Relaxed structures: amorphous P9Se91

A learned potential made each cell by melting and quenching, and DFT then relaxed it at 0 K.

A cell of the glass, with its volume free (P10Se94), relaxed in r2SCAN+rVV10:
104
Lattice="14.6449 0 0 0 14.6449 0 0 0 14.6449" pbc="T T T"
Se 2.696 12.711 0.045
Se 6.239 3.179 0.209
P 4.326 11.118 0.155
Se 13.453 13.392 0.257
Se 9.612 12.713 0.498
Se 12.101 4.416 0.711
Se 5.986 12.453 0.935
Se 10.945 10.947 1.349
Se 2.852 2.927 1.491
Se 6.879 1.517 1.732
Se 4.548 8.005 1.872
Se 2.24 0.763 2.069
Se 9.216 6.792 2.12
Se 12.553 7.257 2.25
Se 14.195 13.156 2.488
Se 13.571 1.909 2.607
Se 8.107 8.849 2.746
Se 10.155 2.42 2.844
P 12.028 3.736 2.862
Se 14.611 10.067 2.97
Se 14.627 7.688 3.213
Se 3.554 9.687 3.295
Se 9.874 10.21 3.314
Se 6.181 11.673 3.257
Se 3.926 14.284 3.331
Se 7.922 13.29 3.642
Se 12.139 13.334 3.645
Se 6.074 2.408 3.792
Se 7.066 4.539 3.793
Se 10.684 6.379 3.834
Se 3.628 5.962 3.855
P 12.675 0.762 4.299
Se 1.774 2.982 4.763
Se 5.465 7.031 4.846
Se 10.799 1.795 5.014
Se 0.179 11.01 5.113
Se 8.913 4.651 5.261
P 4.391 9.011 5.323
Se 2.976 13.927 5.439
Se 2.467 11.627 5.579
Se 7.384 14.186 5.738
Se 3.294 4.427 5.76
Se 14.002 0.658 6.076
Se 14.407 3.058 6.161
Se 11.952 10.448 6.236
Se 5.644 10.49 6.206
Se 12.771 6.808 6.721
Se 2.684 8.431 6.743
Se 0.256 5.847 6.858
Se 8.487 9.602 6.886
Se 9.071 13.25 7.095
Se 7.799 6.081 7.168
Se 11.362 4.918 7.298
Se 10.669 8.918 7.487
Se 4.53 1.763 7.594
Se 6.12 3.612 7.569
Se 12.736 11.943 7.865
Se 9.014 2.226 7.987
Se 8.163 11.472 8.285
P 4.26 8.412 8.437
Se 1.983 3.378 8.638
Se 9.695 5.915 8.621
Se 0.104 10.956 8.59
P 5.867 0.33 8.735
Se 0.277 5.037 9.111
Se 10.869 1.677 9.383
P 7.505 3.203 9.397
Se 7.162 7.43 9.387
Se 0.462 0.941 9.478
Se 3.708 6.496 9.518
Se 4.242 13.565 9.505
Se 3.158 10.029 9.691
P 5.842 5.901 10.313
Se 0.318 7.931 10.428
Se 6.429 1.596 10.564
Se 14.195 13.681 10.558
Se 14.229 10.161 10.747
Se 2.853 3.318 10.803
Se 11.208 3.517 10.796
Se 10.581 13.584 10.917
P 1.833 1.341 11.302
Se 13.099 6.851 11.513
Se 3.404 14.342 11.552
Se 3.764 9.192 11.81
Se 10.535 11.395 11.788
Se 12.483 14.519 11.94
Se 9.646 6.969 12.04
Se 14.153 5.004 12.482
Se 5.931 6.719 12.496
Se 5.17 10.993 12.627
Se 7.448 13.303 12.558
Se 10.009 2.843 12.732
Se 7.956 5.567 12.916
Se 1.349 11.639 13.074
Se 0.936 1.397 13.198
P 8.809 11.818 13.214
Se 7.963 9.754 13.534
Se 10.046 8.543 13.718
Se 2.741 5.99 14.043
Se 4.094 2.492 14.165
Se 13.963 11.227 14.184
Se 11.649 2.288 14.258
Se 0.471 5.548 14.555
Se 3.114 8.246 14.624

A cell of the glass, with its volume free (P8Se90), relaxed in r2SCAN+rVV10:
98
Lattice="14.4124 0 0 0 14.4124 0 0 0 14.4124" pbc="T T T"
Se 12.552 2.785 0.199
P 7.898 13.888 0.308
Se 8.993 10.395 0.443
Se 12.976 12.316 0.395
Se 13.121 4.978 0.85
Se 9.697 0.541 1.155
Se 7.724 3.487 1.629
Se 3.481 7.145 1.629
Se 0.375 11.471 1.713
Se 7.624 5.791 1.913
P 4.576 8.924 1.941
Se 1.705 4.057 2.012
Se 7.34 11.02 2.033
P 3.134 1.069 2.305
Se 12.939 8.35 2.458
Se 3.749 3.224 2.836
Se 6.673 8.841 2.837
Se 5.09 0.043 2.963
P 14.324 1.471 3.096
Se 13.301 10.539 3.234
Se 8.674 0.652 3.297
Se 3.325 10.074 3.466
Se 5.992 6.04 3.621
P 8.589 2.908 3.718
Se 0.044 3.685 3.691
Se 0.118 7.181 3.768
Se 12.112 13.357 3.781
Se 1.775 0.495 4.052
Se 10.541 5.974 4.097
Se 9.977 8.179 4.384
Se 12.776 1.069 4.704
Se 5.073 11.195 4.65
Se 2.975 5.948 4.892
Se 4.442 13.395 4.998
Se 7.012 2.809 5.227
Se 9.09 12.039 5.203
Se 7.272 5.933 5.625
Se 11.362 12.287 5.749
Se 13.53 7.209 5.881
Se 11.961 5.441 5.953
Se 8.126 8.071 5.977
Se 8.163 13.957 6.226
Se 3.237 7.865 6.321
Se 2.12 4.431 6.43
Se 0.083 12.841 6.469
Se 0.979 10.667 6.763
Se 9.964 2.863 7.122
Se 3.122 11.056 7.55
Se 6.634 13.08 7.752
Se 3.853 4.736 7.992
Se 1.58 1.238 8.11
Se 11.937 1.97 8.086
Se 3.785 0.402 8.155
Se 13.469 3.71 8.344
Se 6.551 9.32 8.343
P 3.589 6.957 8.403
Se 7.098 4.124 8.478
Se 8.786 10.316 8.581
Se 0.159 13.857 8.608
Se 1.39 7.067 9.017
Se 10.238 7.133 8.986
P 9.22 3.606 9.17
Se 11.28 11.762 9.217
Se 12.892 10.209 9.523
Se 8.093 12.38 9.462
Se 12.499 6.934 9.642
Se 2.496 11.187 9.913
Se 4.721 1.51 10.021
Se 8.663 1.682 10.288
Se 12.799 4.732 10.387
Se 6.531 5.283 10.43
Se 5.616 9.393 10.453
Se 4.675 11.581 10.57
Se 9.204 8.094 10.861
Se 2.504 4.275 11.181
Se 1.713 6.566 11.278
Se 13.612 1.765 11.397
Se 3.563 0.64 11.887
Se 12.814 10.404 11.96
Se 11.716 0.522 12.111
Se 9.956 2.079 12.213
Se 6.416 3.58 12.188
Se 8.97 6.349 12.446
Se 8.808 13.382 12.696
Se 8.118 11.075 12.818
Se 0.098 9.227 12.948
Se 1.987 10.748 12.911
Se 3.552 8.95 13.016
Se 14.247 13.13 13.029
Se 4.953 13.744 13.199
P 0.051 2.423 13.404
Se 2.979 4.117 13.423
Se 12.562 6.353 13.436
Se 5.21 4.975 13.606
Se 1.003 0.462 14.142
Se 10.442 7.158 14.079
Se 6.193 1.049 14.379
Se 5.075 10.052 14.388

A cell of the glass, with its volume free (P10Se93), relaxed in r2SCAN+rVV10:
103
Lattice="14.5537 0 0 0 14.5537 0 0 0 14.5537" pbc="T T T"
Se 10.162 4.26 0.177
Se 1.121 3.907 0.329
Se 6.471 0.904 0.375
Se 3.129 1.34 0.592
Se 12.812 8.745 0.699
Se 5.473 7.626 0.938
Se 12.167 3.358 0.983
Se 9.82 6.416 1.092
Se 9.758 0 1.174
Se 7.455 11.062 1.519
P 11.683 13.359 1.542
Se 7.039 2.984 1.57
Se 4.786 14.462 1.617
Se 1.19 0.757 1.723
Se 5.103 4.231 1.946
Se 1.392 9.187 1.975
Se 11.276 11.356 2.002
Se 12.385 7.498 2.697
Se 8.443 9.224 2.67
Se 8.6 5.876 3.063
Se 3.517 9.217 3.105
Se 12.708 14.47 3.266
Se 10.119 2.584 3.743
Se 14.297 12.76 3.652
Se 1.628 1.38 3.986
Se 6.983 0.777 4.08
Se 1.474 3.703 4.186
Se 4.825 3.945 4.316
Se 13.766 4.331 4.252
Se 13.929 8.107 4.345
Se 3.322 12.798 4.302
Se 10.15 4.815 4.456
P 4.746 6.205 4.724
Se 8.705 10.139 4.795
Se 3.051 10.476 4.973
P 8.664 1.686 5.312
Se 6.604 13.367 5.414
Se 12.616 9.685 5.512
Se 6.45 9.978 5.536
Se 13.921 11.691 5.659
Se 2.931 6.552 6.059
Se 6.515 6.229 6.194
Se 9.817 14.461 6.167
Se 3.512 13.706 6.442
Se 13.517 4.74 6.572
Se 8.04 3.092 6.726
Se 0.279 1.158 6.982
Se 10.129 7.747 7.012
Se 11.589 3.416 7.098
Se 6.285 8.361 7.214
P 8.03 13.508 7.173
Se 1.28 13.596 7.271
Se 0.839 9.001 7.364
Se 4.701 3.713 7.667
Se 11.154 11.344 7.942
P 3.757 5.814 8.102
Se 9.577 9.708 8.344
Se 9.253 6.13 8.424
Se 7.299 0.568 8.594
Se 3.181 10.664 8.646
Se 3.215 2.269 8.786
P 11.019 4.716 8.891
Se 1.668 5.385 8.92
P 13.638 8.941 8.868
P 2.313 8.626 9.087
Se 14.435 1.837 9.202
Se 13.075 11.12 9.35
Se 12.199 1.177 9.387
Se 12.776 5.61 9.612
Se 5.192 10.594 10.035
Se 9.907 3.163 10.144
Se 7.49 3.649 10.175
Se 3.015 13.988 10.206
Se 5.873 6.868 10.397
Se 6.876 13.613 10.444
Se 0.556 8.771 10.63
Se 3.572 3.104 10.962
Se 11.231 8.303 11.04
Se 12.126 13.878 10.963
P 1.868 4.631 11.087
Se 1.933 12.153 11.202
Se 4.687 8.741 11.311
Se 4.96 14.543 11.415
Se 9.953 14.159 11.757
Se 7.673 6.714 11.938
Se 11.083 10.299 12.237
Se 7.061 3.101 12.325
Se 3.261 5.784 12.506
Se 11.269 6.669 12.747
Se 8.982 9.717 13.232
Se 1.613 13.109 13.404
Se 6.696 12.53 13.467
Se 10.085 1.068 13.637
Se 6.951 5.266 13.554
Se 13.704 3.394 13.725
Se 13.361 7.03 13.737
Se 14.276 11.955 14.111
Se 12.726 13.78 14.107
P 8.643 11.763 14.191
Se 2.215 9.374 14.287
Se 3.848 11.011 14.286
Se 1.87 6.087 14.418
Se 5.873 9.517 14.406

A cell of the glass, with its volume free (P8Se90), relaxed in r2SCAN+rVV10:
98
Lattice="14.4015 0 0 0 14.4015 0 0 0 14.4015" pbc="T T T"
Se 13.675 0.231 0.637
Se 13.663 8.378 0.607
Se 10.297 12.693 0.61
P 1.339 13.746 0.747
Se 7.943 5.07 0.826
Se 7.379 8.432 0.807
Se 2.739 1.21 0.949
Se 5.282 9.34 1.246
Se 13.763 3.962 1.256
Se 6.22 13.968 1.398
Se 8.184 2.857 1.464
Se 11.957 5.61 1.56
Se 2.497 6.09 1.615
Se 4.627 4.99 1.654
Se 10.555 2.643 1.968
Se 14.398 9.774 2.329
Se 7.363 12.115 2.302
Se 2.355 9.594 2.456
Se 1.679 12.832 2.823
Se 10.317 0.475 2.914
Se 4.554 3.076 2.939
Se 0.662 3.766 3.132
Se 5.677 10.743 3.138
P 2.831 7.555 3.347
Se 3.284 14.182 3.811
Se 5.981 6.818 4.096
Se 14.348 1.692 4.24
Se 7.992 5.595 4.213
P 9.564 7.29 4.161
Se 11.171 3.094 4.317
Se 7.846 0.881 4.449
Se 9.986 12.472 4.417
Se 12.286 5.117 4.703
Se 1.039 7.27 4.698
Se 8.453 9.079 4.993
Se 5.453 3.515 5.186
Se 1.896 1.16 5.301
Se 13.392 11.422 5.442
Se 12.252 9.344 5.485
Se 5.673 1.283 5.69
Se 10.768 6.447 5.948
Se 6.469 8.186 5.941
P 8.62 13.674 5.903
Se 3.079 11.396 6.012
Se 6.783 12.293 5.999
P 11.66 12.694 6.004
Se 12.3 0.241 6.41
Se 2.225 6.623 6.658
Se 2.297 4.345 6.852
Se 1.973 9.888 7.434
P 11.275 9.446 7.56
Se 3.338 13.176 7.583
Se 0.041 3.794 7.683
Se 8.014 3.834 7.67
Se 10.541 11.59 7.706
Se 1.172 13.722 8.154
Se 8.03 6.035 8.298
Se 6.476 11.778 8.301
Se 13.566 5.786 8.389
Se 3.57 8.972 8.844
Se 7.361 9.7 8.806
Se 12.996 9.345 9.093
Se 7.109 0.618 9.164
Se 10.73 0.286 9.443
Se 6.749 2.877 9.512
Se 10.04 6.408 9.589
Se 11.447 2.448 9.693
Se 13.119 11.547 9.994
Se 0.908 12.236 10.064
Se 9.293 10.039 10.231
Se 4.424 5.183 10.404
Se 4.044 10.647 10.541
Se 2.724 3.571 10.572
Se 8.766 0.007 10.73
Se 13.498 5.861 10.77
Se 9.186 7.877 11.199
Se 3.604 0.027 11.258
Se 13.881 0.317 11.411
Se 12.929 2.438 11.626
Se 1.059 6.711 11.663
Se 0.883 9.065 11.713
Se 5.421 9.177 11.651
Se 5.576 13.459 12.041
P 3.736 2.157 12.102
Se 4.893 5.761 12.624
Se 5.657 2.609 12.792
Se 10.469 4.101 12.875
Se 8.308 4.988 12.86
Se 3.963 7.883 13.043
Se 13.353 9.493 12.979
P 13.073 13.446 13.162
Se 10.883 14.187 13.276
Se 2.001 2.488 13.545
Se 8.177 9.868 13.47
Se 11.778 5.9 13.652
Se 1.563 12.247 13.69
Se 10.329 10.477 14.167
Se 4.979 12.759 14.197

A cell of the glass, with its volume free (P10Se93), relaxed in r2SCAN+rVV10:
103
Lattice="14.6546 0 0 0 14.6546 0 0 0 14.6546" pbc="T T T"
Se 7.927 3.187 0.01
Se 10.459 6.485 0.054
Se 4.211 3.122 0.436
Se 2.394 8.179 0.395
P 10.928 14.352 0.378
Se 12.692 6.039 0.848
Se 11.278 1.942 0.896
Se 1.016 0.457 1.133
Se 5.824 13.035 1.459
Se 12.684 10.09 1.787
Se 3.634 12.302 1.974
Se 9.691 7.268 2.096
Se 9.832 9.613 2.111
Se 0.282 10.926 2.121
Se 13.743 14.004 2.161
Se 10.553 13.414 2.43
Se 1.519 9.028 2.509
Se 7.226 9.691 2.489
Se 2.669 5.035 2.573
Se 0.354 4.826 2.653
Se 5.934 6.032 2.854
Se 9.054 4.02 3.053
Se 7.056 11.909 3.121
Se 4.676 9.046 3.239
Se 9.812 0.771 3.434
Se 4.305 1.803 3.649
Se 6.816 4.051 3.793
Se 2.341 0.499 4.146
Se 14.528 6.606 4.171
Se 3.336 13.049 4.172
Se 7.633 0.552 4.304
Se 3.466 3.811 4.466
P 5.393 7.439 4.538
Se 14.022 14.057 4.45
Se 13.581 1.682 5.038
Se 10.193 3.907 5.093
Se 10.24 10.836 5.137
Se 11.145 6.06 5.374
Se 7.295 7.789 5.747
Se 13.371 5.512 5.871
Se 3.742 6.817 5.948
P 11.391 9.157 6.14
Se 1.842 10.417 6.05
Se 6.645 9.997 6.239
P 0.088 9.03 6.44
P 11.85 1.215 6.499
Se 8.106 0.571 6.6
Se 13.072 10.425 7.102
Se 10.158 12.236 7.118
Se 5.014 5.297 7.196
Se 7.962 12.992 7.323
Se 4.975 1.234 7.51
Se 2.75 1.923 7.552
Se 9.814 8.688 7.735
Se 12.685 14.187 7.783
Se 11.97 2.947 8.004
Se 7.749 3.943 8.064
Se 2.616 11.154 8.148
P 0.017 0.524 8.23
Se 10.242 6.39 8.367
Se 0.81 8.001 8.353
Se 0.628 4.197 8.518
Se 6.209 10.079 8.522
Se 5.074 13.843 8.657
Se 3.988 9.389 8.879
Se 13.302 7.285 8.973
P 13.816 2.64 9.321
P 2.617 3.34 9.341
Se 0.999 13.865 9.57
Se 5.454 6.351 9.675
P 7.372 5.127 9.756
Se 9.167 6.497 10.438
Se 13.284 12.031 10.374
Se 6.608 14.435 10.392
Se 11.574 10.271 10.598
Se 10.2 14.007 10.665
Se 13.098 4.244 10.922
Se 1.868 1.957 11.038
Se 12.787 8.349 11.04
Se 7.046 3.669 11.444
Se 8.15 10.575 11.543
Se 12.436 13.793 11.637
Se 6.306 7.472 11.91
Se 5.915 11.141 11.855
Se 11.488 3.198 12.176
Se 9.264 0.732 12.261
Se 5.762 13.488 12.329
Se 2.381 11.024 12.436
Se 1.498 3.723 12.584
Se 2.506 13.321 12.944
P 7.861 4.902 13.176
Se 3.586 4.539 13.27
Se 0.53 8.316 13.529
Se 0.475 14.332 13.647
Se 14.186 6.182 13.747
Se 8.844 10.06 13.75
Se 12.908 2.274 13.922
Se 6.145 6.243 13.902
Se 3.818 9.861 13.86
Se 10.623 11.609 13.866
Se 12.497 10.227 14.077
Se 8.777 14.167 14.247
Se 5.986 1.854 14.273

A cell of the glass, with its volume free (P8Se89), relaxed in r2SCAN+rVV10:
97
Lattice="14.2405 0 0 0 14.2405 0 0 0 14.2405" pbc="T T T"
Se 4.755 2.264 0.001
Se 12.989 2.912 0.041
Se 1.587 11.657 0.065
Se 9.796 4.307 0.29
Se 14.055 8.214 0.915
Se 3.585 7.586 1.088
Se 1.109 13.777 1.072
Se 9.381 1.742 1.587
Se 11.575 10.812 1.604
Se 10.153 5.934 1.985
Se 5.652 2.425 2.184
Se 3.754 9.606 2.255
Se 13.242 2.205 2.35
Se 5.537 4.75 2.422
Se 2.228 6.372 2.61
Se 9.72 9.882 2.58
Se 11.936 13.008 2.555
Se 8.719 13.858 2.837
Se 2.212 3.189 2.972
Se 0.016 12.979 2.97
Se 13.245 7.664 3.174
Se 6.698 11.379 3.189
Se 4.799 12.754 3.324
Se 13.221 4.269 3.408
Se 5.697 9.237 3.562
P 3.599 4.857 3.665
Se 10.931 4.684 3.823
Se 0.486 9.224 4.095
Se 2.823 1.486 4.447
Se 8.007 2.805 4.418
P 8.802 0.865 4.687
Se 10.363 9.091 4.84
Se 7.86 6.218 5.21
Se 13.237 10.704 5.198
Se 10.99 0.801 5.267
Se 8.24 8.549 5.561
Se 4.293 12.847 5.611
Se 3.99 5.009 5.725
Se 2.69 11.156 5.933
Se 1.072 1.725 6.052
Se 13.005 6.558 6.244
Se 0.172 13.786 6.163
Se 7.556 14.232 6.37
Se 10.772 2.863 6.518
Se 1.014 6.867 6.683
Se 8.709 12.231 6.672
Se 3.969 9.391 6.846
P 7.742 5.62 7.411
Se 13.414 10.026 7.447
Se 11.883 8.252 7.602
Se 6.685 3.86 7.744
Se 1.658 4.889 7.841
Se 12.565 2.825 7.971
Se 9.969 5.601 8.014
Se 10.561 12.887 8.009
Se 0.954 12.882 8.154
Se 4.377 1.543 8.394
Se 6.743 7.3 8.58
Se 4.843 13.513 8.758
Se 4.002 9.75 9.14
Se 2.236 1.828 9.291
Se 8.571 8.413 9.493
Se 13.502 13.879 9.587
Se 9.563 1.715 9.778
Se 10.499 11.339 9.793
Se 0.526 5.06 9.972
Se 2.233 8.336 9.962
Se 4.138 5.493 10.084
P 11.735 2.33 10.16
Se 9.78 6.362 10.265
Se 6.828 11.577 10.474
Se 11.573 8.231 10.942
Se 13.472 10.362 11.016
P 5.588 13.485 10.961
Se 8.711 3.495 11.108
Se 6.414 2.843 11.208
Se 11.574 4.265 11.215
P 2.312 4.726 11.331
Se 2.545 2.469 11.535
Se 13.977 12.714 11.506
Se 3.534 12.736 11.564
Se 1.227 9.338 11.762
Se 5.551 5.966 11.858
Se 10.142 12.42 11.857
Se 4.988 8.316 12.339
P 7.995 11.797 12.397
Se 8.522 9.69 13.068
Se 11.133 7.696 13.156
Se 2.095 5.381 13.311
P 6.882 2.504 13.436
Se 12.31 0.838 13.562
Se 9.919 0.895 13.743
Se 13.183 6.613 13.776
Se 3.835 11.813 13.789
Se 7.031 13.026 13.801
Se 7.476 4.708 14.036
Se 6.517 8.875 13.994
